Relaxed structures: GaAs/Al0.25Ga0.75As0.75Sb0.25 on GaAs(001)

Each layer is strained to the substrate's lattice, and an alloy is one quasirandom cell.

A superlattice of the two layers (Al4As41Ga44Sb7), relaxed in r2SCAN:
96
Lattice="7.9917 0 0 0 7.9917 0 0 0 34.5975" pbc="T T T"
Ga 3.995 0 0.615
Ga 4.025 3.996 0.643
Ga 0.006 0 0.802
Ga 7.964 3.996 0.835
As 2.046 0 2.12
As 5.951 0 2.12
As 2.044 3.996 2.115
As 5.946 3.996 2.167
Ga 2.029 2 3.532
Ga 2.029 5.992 3.532
Ga 5.966 1.988 3.551
Ga 5.966 6.005 3.551
As 0.006 1.995 4.921
As 0.006 5.997 4.921
As 3.993 1.995 4.98
As 3.993 5.998 4.98
Ga 0.003 0 6.342
Ga 0.002 3.996 6.339
Ga 3.993 0 6.383
Ga 3.996 3.996 6.377
As 1.989 0 7.77
As 6.003 0 7.768
As 1.99 3.996 7.769
As 6.003 3.996 7.768
Ga 1.995 1.997 9.176
Ga 5.999 1.998 9.178
Ga 1.995 5.996 9.176
Ga 5.999 5.994 9.178
As 0.003 1.996 10.588
As 3.995 1.996 10.586
As 0.003 5.997 10.588
As 3.995 5.997 10.586
Ga -0.001 0.001 11.999
Ga 3.999 0.001 12.006
Ga 0.01 3.996 11.987
Ga 3.989 3.996 11.995
As 1.993 0.001 13.414
As 6.002 0.002 13.419
As 1.992 3.996 13.417
As 6.002 3.997 13.377
Ga 1.99 1.995 14.83
Ga 6.008 2.024 14.805
Ga 1.99 5.998 14.829
Ga 6.008 5.971 14.804
As 4.012 2.016 16.202
As 4.012 5.978 16.201
As 7.981 2.014 16.254
As 7.981 5.981 16.253
Ga 4.073 0.001 17.565
Ga 7.9 0.001 17.646
Ga 3.987 3.997 17.636
Ga 0.008 3.998 17.707
Sb 2.032 0.002 19.121
As 5.946 0.001 19.103
As 2.037 3.999 19.118
As 5.957 3.999 19.064
Ga 5.912 2.028 20.497
Ga 5.911 5.968 20.502
Ga 2.1 2.09 20.627
Ga 2.1 5.906 20.629
As 4.047 2.035 22.076
Sb 7.959 2.043 22.076
Sb 7.96 5.949 22.082
As 4.045 5.963 22.081
Al 4.093 0.007 23.456
Ga 7.882 0.004 23.627
Ga 4.028 3.995 23.567
Al 7.987 3.992 23.769
As 2.049 3.996 25.079
As 5.957 4.001 25.08
Sb 2.026 7.984 25.054
As 5.939 7.99 25.071
Ga 5.973 2.014 26.487
Al 5.975 5.981 26.495
Ga 2.007 2.072 26.582
Al 2.006 5.896 26.601
As 4.023 2.028 27.95
As 7.953 2.03 27.95
As 4.026 5.958 27.952
As 7.951 5.955 27.954
Ga 4.059 0 29.291
Ga 7.898 0 29.333
Ga 4.019 3.992 29.401
Ga 7.958 3.991 29.441
Sb 2.011 0.002 30.834
As 5.95 0 30.807
As 2.024 3.994 30.818
As 5.959 3.993 30.859
Ga 5.909 6.003 32.249
Ga 5.909 1.987 32.251
Ga 2.088 2.097 32.333
Ga 2.087 5.895 32.33
As 4.019 2.013 33.794
Sb 7.973 2.015 33.813
As 4.019 5.979 33.792
Sb 7.974 5.977 33.811
